Relaxed surfaces of FeNi3 (P63/mmc)

Miller indices refer to the conventional cell with roughly a = 5.0 Å, c = 4.0 Å. A slab's termination, or an adsorbate's site, needn't be the most stable one. Unless it was free, the lattice is the bulk crystal's, which may come from another functional.

A (20-21) slab (12 Fe and 36 Ni atoms, net moment 63.1 μB), relaxed in r2SCAN:
48
Lattice="4.9773 0 0 2.4886 9.1571 0 0 0 23.9926" pbc="T T F"
Fe 2.489 0.197 7.139
Ni 4.977 0.23 7.157
Ni 3.746 4.807 7.155
Ni 6.209 4.807 7.155
Ni 1.227 2.327 7.406
Ni 3.751 2.327 7.406
Fe 2.489 6.924 7.41
Ni 4.977 6.905 7.45
Fe 2.489 3.758 8.946
Ni 4.977 3.784 8.978
Ni 3.742 8.334 8.99
Ni 6.212 8.334 8.99
Ni 2.489 1.298 9.304
Fe 4.977 1.334 9.272
Ni 3.745 5.891 9.311
Ni 6.21 5.891 9.311
Ni 1.259 2.759 10.89
Ni 3.719 2.759 10.89
Fe 2.489 7.334 10.9
Ni 4.977 7.34 10.879
Ni 1.258 0.308 11.188
Ni 3.72 0.308 11.188
Ni 2.489 4.871 11.221
Fe 4.977 4.876 11.221
Ni 2.489 1.763 12.772
Fe 4.977 1.757 12.772
Ni 3.72 6.326 12.804
Ni 6.235 6.326 12.804
Ni 1.259 3.875 13.103
Ni 3.719 3.875 13.103
Ni 2.489 8.451 13.113
Fe 4.977 8.457 13.092
Ni 1.232 0.743 14.681
Ni 3.745 0.743 14.681
Ni 2.489 5.336 14.688
Fe 4.977 5.3 14.721
Ni 4.977 2.85 15.014
Fe 2.489 2.876 15.047
Ni 3.724 7.457 15.003
Ni 6.231 7.457 15.003
Ni 2.489 8.886 16.543
Ni 1.227 4.307 16.587
Ni 3.751 4.307 16.587
Fe 4.977 8.867 16.583
Ni 1.231 1.827 16.837
Ni 3.746 1.827 16.837
Ni 4.977 6.404 16.836
Fe 2.489 6.437 16.853

A (10-10) slab (6 Fe and 18 Ni atoms, net moment 31.8 μB), relaxed in r2SCAN:
24
Lattice="4.0395 0 0 0 4.9773 0 0 0 25.6346" pbc="T T F"
Fe 3.03 0 7.194
Ni 3.03 2.489 7.187
Ni 1.01 1.264 7.781
Ni 1.01 3.713 7.781
Ni 3.03 1.261 9.239
Ni 3.03 3.716 9.239
Fe 1.01 0 9.901
Ni 1.01 2.489 9.946
Ni 3.03 0 11.398
Fe 3.03 2.489 11.404
Ni 1.01 1.226 12.101
Ni 1.01 3.752 12.101
Ni 3.03 1.226 13.534
Ni 3.03 3.752 13.534
Ni 1.01 0 14.236
Fe 1.01 2.489 14.231
Fe 3.03 0 15.734
Ni 3.03 2.489 15.689
Ni 1.01 1.261 16.395
Ni 1.01 3.716 16.395
Ni 3.03 1.264 17.854
Ni 3.03 3.713 17.854
Fe 1.01 0 18.441
Ni 1.01 2.489 18.448

A (0001) slab (6 Fe and 18 Ni atoms, net moment 31 μB), relaxed in r2SCAN:
24
Lattice="4.9773 0 0 -2.4886 4.3105 0 0 0 24.2389" pbc="T T F"
Ni 1.26 0.727 7.104
Ni 3.717 0.727 7.104
Fe 0 2.874 7.106
Ni 2.489 2.856 7.104
Ni 0 1.418 9.086
Fe 2.489 1.437 9.086
Ni -1.26 3.601 9.086
Ni 1.26 3.601 9.086
Ni 1.232 0.711 11.111
Ni 3.746 0.711 11.111
Fe 0 2.874 11.105
Ni 2.489 2.888 11.111
Ni 0 1.422 13.128
Fe 2.489 1.437 13.134
Ni -1.257 3.599 13.128
Ni 1.257 3.599 13.128
Ni 1.228 0.709 15.152
Ni 3.749 0.709 15.152
Fe 0 2.874 15.153
Ni 2.489 2.892 15.152
Fe 2.489 1.437 17.133
Ni 0 1.455 17.135
Ni -1.229 3.583 17.135
Ni 1.229 3.583 17.135

A (10-12) slab (12 Fe and 36 Ni atoms, net moment 63.7 μB), relaxed in r2SCAN:
48
Lattice="4.9773 0 0 0 9.5204 0 0 0 24.5108" pbc="T T F"
Ni 1.241 0.583 7.187
Ni 3.737 0.583 7.187
Fe 0 4.741 7.496
Ni 2.489 4.703 7.501
Fe 0 8.211 8.01
Ni 2.489 8.213 7.993
Ni 1.243 2.799 8.276
Ni 3.734 2.799 8.276
Ni 1.256 6.276 8.844
Ni 3.721 6.276 8.844
Fe 2.489 0.842 9.22
Ni 0 0.874 9.198
Ni 0 4.277 9.816
Fe 2.489 4.301 9.822
Ni 1.256 8.385 10.126
Ni 3.721 8.385 10.126
Ni 1.231 2.353 10.738
Ni 3.746 2.353 10.738
Fe 0 6.452 11.02
Ni 2.489 6.47 11.032
Fe 0 0.392 11.639
Ni 2.489 0.379 11.65
Ni 1.231 4.501 11.951
Ni 3.746 4.501 11.951
Ni 1.257 7.972 12.56
Ni 3.72 7.972 12.56
Ni 0 2.574 12.861
Fe 2.489 2.56 12.871
Ni 0 6.003 13.479
Fe 2.489 6.022 13.491
Ni 1.258 0.6 13.773
Ni 3.72 0.6 13.773
Ni 1.233 4.088 14.385
Ni 3.745 4.088 14.385
Fe 0 8.172 14.688
Ni 2.489 8.196 14.695
Fe 0 2.111 15.29
Ni 2.489 2.079 15.312
Ni 1.232 6.197 15.667
Ni 3.745 6.197 15.667
Ni 1.246 0.154 16.235
Ni 3.732 0.154 16.235
Ni 0 4.26 16.517
Fe 2.489 4.262 16.501
Fe 2.489 7.732 17.014
Ni 0 7.77 17.01
Ni 1.248 2.37 17.324
Ni 3.729 2.37 17.324

A (30-31) slab (16 Fe and 48 Ni atoms, net moment 84.3 μB), relaxed in r2SCAN:
64
Lattice="4.9773 0 0 2.4886 12.8624 0 0 0 24.293" pbc="T T F"
Ni 2.489 1.851 7.177
Fe 4.977 1.863 7.19
Ni 3.743 12.61 7.17
Ni 6.211 12.61 7.17
Fe 2.489 8.051 7.804
Ni 4.977 8.103 7.825
Ni 3.749 10.2 7.764
Ni 6.206 10.2 7.764
Ni 1.271 3.57 8.395
Ni 3.706 3.57 8.395
Fe 4.977 5.693 8.41
Ni 2.489 5.69 8.455
Ni 1.261 1.166 9.121
Ni 3.716 1.166 9.121
Fe 2.489 11.847 9.083
Ni 4.977 11.876 9.115
Ni 3.722 7.327 9.789
Ni 6.232 7.327 9.789
Ni 2.489 9.469 9.794
Fe 4.977 9.498 9.762
Ni 2.489 2.838 10.435
Fe 4.977 2.854 10.402
Ni 1.255 4.973 10.449
Ni 3.722 4.973 10.449
Ni 3.717 11.158 11.14
Ni 6.237 11.158 11.14
Fe 2.489 0.442 11.156
Ni 4.977 0.437 11.151
Ni 2.489 6.64 11.812
Fe 4.977 6.635 11.818
Ni 3.717 8.774 11.809
Ni 6.238 8.774 11.809
Ni 1.228 2.116 12.484
Ni 3.749 2.116 12.484
Fe 2.489 4.255 12.475
Ni 4.977 4.25 12.481
Fe 4.977 10.448 13.137
Ni 2.489 10.453 13.142
Ni 3.717 12.595 13.153
Ni 6.237 12.595 13.153
Ni 1.233 5.917 13.844
Ni 3.744 5.917 13.844
Fe 2.489 8.036 13.892
Ni 4.977 8.052 13.858
Fe 2.489 1.392 14.531
Ni 4.977 1.421 14.499
Ni 1.234 3.563 14.504
Ni 3.744 3.563 14.504
Ni 3.749 9.724 15.172
Ni 6.205 9.724 15.172
Fe 2.489 11.905 15.21
Ni 4.977 11.876 15.178
Ni 4.977 5.2 15.838
Fe 2.489 5.197 15.883
Ni 3.76 7.32 15.898
Ni 6.195 7.32 15.898
Ni 1.26 0.69 16.529
Ni 3.717 0.69 16.529
Ni 2.489 2.787 16.468
Fe 4.977 2.84 16.489
Fe 2.489 9.028 17.103
Ni 4.977 9.039 17.116
Ni 3.743 11.143 17.123
Ni 6.211 11.143 17.123

A (30-32) slab (18 Fe and 54 Ni atoms, net moment 95 μB), relaxed in r2SCAN:
72
Lattice="4.9773 0 0 0 14.8722 0 0 0 24.7031" pbc="T T F"
Ni 0 0.027 7.22
Fe 2.489 0.065 7.21
Ni 1.224 2.066 7.7
Ni 3.753 2.066 7.7
Ni 1.233 4.54 7.758
Ni 3.744 4.54 7.758
Ni 0 6.574 8.318
Fe 2.489 6.606 8.277
Fe 0 9.025 8.304
Ni 2.489 9.062 8.337
Ni 1.249 11.11 8.812
Ni 3.729 11.11 8.812
Ni 1.249 13.568 8.807
Ni 3.728 13.568 8.807
Fe 0 0.803 9.419
Ni 2.489 0.772 9.443
Ni 0 3.299 9.441
Fe 2.489 3.28 9.408
Ni 1.233 5.344 10.037
Ni 3.744 5.344 10.037
Ni 1.235 7.801 10.027
Ni 3.743 7.801 10.027
Ni 0 9.862 10.591
Fe 2.489 9.909 10.562
Fe 0 12.337 10.563
Ni 2.489 12.375 10.553
Ni 1.257 2.03 11.185
Ni 3.72 2.03 11.185
Ni 1.256 14.42 11.159
Ni 3.721 14.42 11.159
Fe 0 4.094 11.794
Ni 2.489 4.084 11.797
Ni 0 6.582 11.78
Fe 2.489 6.578 11.796
Ni 1.231 8.644 12.351
Ni 3.747 8.644 12.351
Ni 1.231 11.105 12.352
Ni 3.747 11.105 12.352
Fe 0 0.783 12.909
Ni 2.489 0.794 12.907
Ni 0 13.168 12.924
Fe 2.489 13.172 12.907
Ni 1.257 2.848 13.518
Ni 3.72 2.848 13.518
Ni 1.256 5.33 13.544
Ni 3.721 5.33 13.544
Fe 0 7.413 14.14
Fe 2.489 9.841 14.141
Ni 0 9.888 14.112
Ni 2.489 7.375 14.151
Ni 1.235 11.949 14.676
Ni 3.743 11.949 14.676
Ni 1.233 14.405 14.666
Ni 3.744 14.405 14.666
Ni 0 1.579 15.262
Fe 2.489 1.597 15.296
Fe 0 4.075 15.284
Ni 2.489 4.106 15.26
Ni 1.249 6.182 15.896
Ni 3.728 6.182 15.896
Ni 1.249 8.639 15.891
Ni 3.729 8.639 15.891
Fe 0 10.724 16.399
Ni 2.489 10.687 16.366
Fe 2.489 13.144 16.426
Ni 0 13.176 16.385
Ni 1.233 0.338 16.945
Ni 3.744 0.338 16.945
Ni 1.224 2.812 17.003
Ni 3.753 2.812 17.003
Fe 2.489 4.813 17.493
Ni 0 4.851 17.483

A (30-32) slab (18 Fe and 54 Ni atoms, net moment 95.2 μB), relaxed in r2SCAN:
72
Lattice="4.9773 0 0 0 14.8722 0 0 0 24.6642" pbc="T T F"
Ni 1.236 13.678 7.181
Ni 3.742 13.678 7.181
Ni 2.489 0.797 7.737
Fe 0 0.86 7.688
Ni 0 3.305 7.747
Fe 2.489 3.262 7.712
Ni 1.229 5.343 8.243
Ni 3.748 5.343 8.243
Ni 1.237 7.823 8.302
Ni 3.741 7.823 8.302
Fe 2.489 9.912 8.792
Fe 0 12.291 8.762
Ni 2.489 12.338 8.785
Ni 0 9.848 8.854
Ni 1.254 2.023 9.427
Ni 3.724 2.023 9.427
Ni 1.252 14.405 9.428
Ni 3.725 14.405 9.428
Fe 0 4.13 9.977
Ni 2.489 4.085 10.001
Ni 0 6.586 9.987
Fe 2.489 6.562 9.956
Ni 1.235 8.636 10.57
Ni 3.742 8.636 10.57
Ni 1.233 11.101 10.556
Ni 3.744 11.101 10.556
Fe 0 0.771 11.176
Ni 2.489 0.78 11.158
Ni 0 13.142 11.167
Fe 2.489 13.154 11.165
Ni 1.258 2.858 11.741
Ni 3.719 2.858 11.741
Ni 1.259 5.333 11.76
Ni 3.718 5.333 11.76
Fe 0 7.385 12.344
Ni 2.489 7.385 12.348
Ni 0 9.866 12.316
Fe 2.489 9.866 12.32
Ni 1.229 11.919 12.904
Ni 3.748 11.919 12.904
Ni 1.231 14.393 12.923
Ni 3.746 14.393 12.923
Ni 0 1.599 13.506
Fe 2.489 1.608 13.488
Fe 0 4.097 13.499
Ni 2.489 4.109 13.497
Ni 1.255 6.15 14.108
Ni 3.722 6.15 14.108
Ni 1.254 8.615 14.094
Ni 3.724 8.615 14.094
Fe 0 10.689 14.708
Ni 2.489 10.665 14.677
Fe 2.489 13.121 14.687
Ni 0 13.166 14.663
Ni 1.235 0.356 15.237
Ni 3.742 0.356 15.237
Ni 1.237 2.847 15.236
Ni 3.741 2.847 15.236
Ni 2.489 7.404 15.81
Ni 0 4.913 15.88
Fe 2.489 4.96 15.902
Fe 0 7.339 15.872
Ni 1.252 9.429 16.362
Ni 3.725 9.429 16.362
Ni 1.26 11.908 16.421
Ni 3.718 11.908 16.421
Ni 0 1.582 16.928
Ni 2.489 13.946 16.918
Fe 2.489 1.519 16.976
Fe 0 13.99 16.952
Ni 1.253 3.573 17.484
Ni 3.724 3.573 17.484

A (30-32) slab (18 Fe and 54 Ni atoms, net moment 95.3 μB), relaxed in r2SCAN with the first 32 atoms held:
72
Lattice="4.9773 0 0 0 14.8722 0 0 0 24.1113" pbc="T T F"
Ni 0 9.876 10.016
Fe 2.489 9.885 10.003
Fe 0 12.364 10.003
Ni 2.489 12.373 9.991
Ni 1.258 2.028 10.595
Ni 3.719 2.028 10.595
Ni 1.258 14.43 10.582
Ni 3.719 14.43 10.582
Fe 0 4.095 11.174
Ni 2.489 4.085 11.187
Ni 0 6.583 11.161
Fe 2.489 6.573 11.174
Ni 1.231 8.64 11.753
Ni 3.747 8.64 11.753
Ni 1.231 11.11 11.766
Ni 3.747 11.11 11.766
Fe 0 0.783 12.345
Ni 2.489 0.792 12.332
Fe 2.489 13.177 12.345
Ni 0 13.167 12.358
Ni 1.258 2.85 12.924
Ni 3.719 2.85 12.924
Ni 1.258 5.319 12.937
Ni 3.719 5.319 12.937
Fe 0 7.386 13.516
Ni 2.489 7.377 13.529
Ni 0 9.874 13.503
Fe 2.489 9.865 13.516
Ni 1.231 11.932 14.095
Ni 3.747 11.932 14.095
Ni 1.231 14.401 14.108
Ni 3.747 14.401 14.108
Ni 1.231 2.074 7.2
Ni 3.746 2.074 7.2
Ni 1.241 4.568 7.157
Ni 3.736 4.568 7.157
Ni 0 6.584 7.709
Fe 2.489 6.637 7.666
Fe 0 9.058 7.718
Ni 2.489 9.095 7.748
Ni 1.257 11.127 8.265
Ni 3.721 11.127 8.265
Ni 1.257 13.589 8.302
Ni 3.721 13.589 8.302
Fe 0 0.75 8.808
Ni 2.489 0.781 8.814
Ni 0 3.291 8.827
Fe 2.489 3.292 8.831
Ni 1.232 5.348 9.427
Ni 3.746 5.348 9.427
Ni 1.231 7.81 9.42
Ni 3.746 7.81 9.42
Ni 0 1.575 14.692
Fe 2.489 1.597 14.722
Fe 0 4.031 14.701
Ni 2.489 4.078 14.681
Ni 1.249 6.145 15.246
Ni 3.728 6.145 15.246
Ni 1.244 8.643 15.335
Ni 3.733 8.643 15.335
Fe 0 10.715 15.825
Ni 2.489 10.67 15.785
Ni 0 13.153 15.816
Fe 2.489 13.129 15.857
Ni 1.232 0.327 16.377
Ni 3.745 0.327 16.377
Ni 1.229 2.807 16.435
Ni 3.748 2.807 16.435
Ni 0 4.844 16.931
Fe 0 7.262 16.932
Ni 2.489 7.313 16.913
Fe 2.489 4.887 16.966

A (11-21) slab (10 Fe and 30 Ni atoms, net moment 53.2 μB), relaxed in r2SCAN:
40
Lattice="6.4103 0 0 0.6133 6.3809 0 0 0 23.6982" pbc="T T F"
Ni 2.864 0.697 7.187
Ni 4.144 2.781 7.187
Fe 6.379 3.901 7.201
Ni 1.268 5.993 7.202
Fe 5.144 0.74 8.091
Ni 0.929 1.867 8.094
Ni 2.229 3.934 8.124
Ni 4.451 5.031 8.128
Ni 3.157 1.924 9.201
Ni 5.396 2.983 9.204
Ni 6.667 5.104 9.225
Fe 2.516 6.15 9.204
Fe 1.251 3.076 10.24
Ni 6.38 0.936 10.262
Ni 3.503 4.13 10.258
Ni 4.768 6.258 10.254
Ni 2.198 1.043 11.33
Fe 4.451 2.095 11.326
Ni 5.727 4.238 11.309
Ni 1.545 5.303 11.327
Ni 5.439 0.071 12.368
Ni 0.294 2.192 12.372
Ni 2.523 3.257 12.39
Fe 3.799 5.4 12.372
Ni 1.257 0.179 13.437
Ni 3.482 1.237 13.444
Ni 4.747 3.365 13.441
Fe 0.589 4.419 13.458
Fe 5.734 1.345 14.494
Ni 1.583 2.391 14.473
Ni 2.854 4.512 14.495
Ni 5.093 5.571 14.497
Fe 2.493 0.374 15.608
Ni 3.799 2.464 15.57
Ni 6.021 3.561 15.574
Ni 0.911 5.628 15.605
Ni 4.773 0.418 16.511
Ni 0.572 1.502 16.496
Fe 1.871 3.594 16.497
Ni 4.106 4.714 16.511

A (10-13) slab (16 Fe and 48 Ni atoms, net moment 84.8 μB), relaxed in r2SCAN:
64
Lattice="4.9773 0 0 2.4886 13.5477 0 0 0 24.2174" pbc="T T F"
Ni 2.489 12.398 7.21
Fe 4.977 12.446 7.209
Ni 1.251 4.274 7.599
Ni 3.726 4.274 7.599
Ni 3.717 10.409 7.767
Ni 6.237 10.409 7.767
Fe 2.489 2.285 8.167
Ni 4.977 2.292 8.153
Fe 2.489 8.356 8.387
Ni 4.977 8.356 8.396
Ni 1.233 0.256 8.736
Ni 3.745 0.256 8.736
Ni 1.242 6.328 8.976
Ni 3.736 6.328 8.976
Ni 4.977 11.691 9.446
Fe 2.489 11.717 9.457
Ni 2.489 4.288 9.631
Fe 4.977 4.262 9.651
Ni 3.749 9.646 10.075
Ni 6.206 9.646 10.075
Ni 1.233 2.176 10.286
Ni 3.744 2.176 10.286
Ni 2.489 7.553 10.7
Fe 4.977 7.573 10.703
Fe 2.489 0.132 10.913
Ni 4.977 0.151 10.93
Ni 1.26 5.539 11.366
Ni 3.717 5.539 11.366
Ni 3.745 11.614 11.582
Ni 6.209 11.614 11.582
Fe 2.489 3.482 11.995
Ni 4.977 3.468 12.004
Fe 2.489 9.565 12.222
Ni 4.977 9.579 12.214
Ni 1.232 1.433 12.635
Ni 3.745 1.433 12.635
Ni 3.717 7.508 12.851
Ni 6.237 7.508 12.851
Fe 2.489 12.914 13.305
Ni 4.977 12.896 13.287
Ni 2.489 5.493 13.518
Fe 4.977 5.473 13.514
Ni 3.744 10.871 13.931
Ni 6.21 10.871 13.931
Ni 1.229 3.4 14.143
Ni 3.749 3.4 14.143
Ni 2.489 8.758 14.587
Fe 4.977 8.785 14.566
Fe 2.489 1.329 14.76
Ni 4.977 1.356 14.771
Ni 1.242 6.718 15.242
Ni 3.736 6.718 15.242
Ni 3.745 12.791 15.482
Ni 6.21 12.791 15.482
Fe 2.489 4.691 15.83
Ni 4.977 4.691 15.821
Fe 2.489 10.762 16.051
Ni 4.977 10.755 16.064
Ni 1.26 2.637 16.451
Ni 3.717 2.637 16.451
Ni 3.726 8.772 16.619
Ni 6.228 8.772 16.619
Ni 2.489 0.649 17.007
Fe 4.977 0.601 17.009

A (21-32) slab (18 Fe and 54 Ni atoms, net moment 95.6 μB), relaxed in r2SCAN:
72
Lattice="6.4103 0 0 1.3191 10.6617 0 0 0 25.1488" pbc="T T F"
Ni 6.395 4.597 7.241
Fe 3.804 9.969 7.236
Ni 0.32 0.344 7.425
Ni 4.205 5.726 7.397
Ni 5.486 2.393 7.778
Ni 2.922 7.754 7.8
Ni 3.252 3.495 7.969
Fe 7.137 8.828 7.952
Ni 4.477 0.226 8.305
Fe 1.949 5.548 8.328
Ni 2.29 1.301 8.542
Ni 6.16 6.622 8.541
Ni 4.88 8.649 8.919
Ni 1.01 3.336 8.959
Fe 5.148 4.387 9.202
Ni 2.627 9.695 9.23
Fe 6.446 1.154 9.627
Ni 3.906 6.494 9.623
Ni 4.184 2.166 9.808
Ni 1.652 7.515 9.838
Ni 2.907 4.254 10.245
Ni 6.792 9.595 10.248
Fe 4.548 10.641 10.438
Ni 0.688 5.291 10.467
Ni 1.964 2.08 10.881
Fe 5.825 7.394 10.88
Ni 6.141 3.12 11.098
Ni 3.578 8.437 11.093
Ni 4.869 5.189 11.532
Ni 2.303 10.514 11.519
Ni 5.158 0.888 11.731
Fe 2.617 6.234 11.729
Ni 1.342 8.339 12.137
Fe 3.896 2.99 12.15
Ni 1.639 4.037 12.351
Ni 5.523 9.372 12.363
Ni 2.931 0.782 12.798
Ni 6.776 6.109 12.786
Fe 0.675 1.829 12.999
Ni 4.548 7.142 13.012
Ni 5.822 3.931 13.417
Fe 3.273 9.247 13.42
Ni 3.587 4.967 13.63
Ni 7.431 10.292 13.616
Ni 4.84 1.699 14.05
Ni 2.312 7.044 14.056
Ni 2.606 2.739 14.267
Fe 6.475 8.087 14.269
Fe 1.341 4.84 14.711
Ni 5.202 10.19 14.682
Ni 1.663 0.566 14.904
Ni 5.508 5.886 14.9
Ni 0.387 2.654 15.34
Ni 4.238 7.966 15.311
Fe 4.535 3.665 15.522
Ni 1.983 8.986 15.526
Fe 5.833 0.432 15.947
Ni 3.263 5.785 15.919
Ni 3.56 1.483 16.19
Ni 1.01 6.832 16.23
Ni 2.28 3.518 16.607
Ni 6.14 8.859 16.608
Ni 6.503 4.593 16.844
Fe 3.94 9.933 16.821
Ni 1.319 1.324 17.18
Fe 5.163 6.653 17.196
Ni 2.967 7.727 17.349
Ni 5.494 2.427 17.371
Ni 4.25 4.475 17.724
Ni 1.685 9.754 17.752
Ni 4.586 0.222 17.908
Fe 2.086 5.512 17.913

A (10-11) slab (8 Fe and 24 Ni atoms, net moment 42.5 μB), relaxed in r2SCAN:
32
Lattice="4.9773 0 0 2.4886 5.9075 0 0 0 25.4606" pbc="T T F"
Ni 2.489 5.534 7.233
Fe 4.977 5.568 7.216
Ni 1.24 1.537 8.067
Ni 3.738 1.537 8.067
Ni 3.738 3.934 8.535
Ni 6.216 3.934 8.535
Fe 2.489 5.891 9.537
Ni 4.977 5.845 9.551
Fe 2.489 2.395 10.021
Ni 4.977 2.427 10.017
Ni 3.745 4.314 11.008
Ni 6.21 4.314 11.008
Ni 1.257 0.827 11.506
Ni 3.72 0.827 11.506
Ni 2.489 2.722 12.495
Fe 4.977 2.737 12.484
Fe 2.489 5.167 12.977
Ni 4.977 5.182 12.965
Ni 1.257 1.169 13.955
Ni 3.72 1.169 13.955
Ni 3.721 3.59 14.452
Ni 6.233 3.59 14.452
Ni 2.489 5.476 15.443
Fe 4.977 5.509 15.44
Fe 4.977 2.013 15.923
Ni 2.489 2.059 15.91
Ni 3.728 3.97 16.925
Ni 6.227 3.97 16.925
Ni 1.24 0.46 17.394
Ni 3.738 0.46 17.394
Fe 2.489 2.335 18.244
Ni 4.977 2.37 18.228
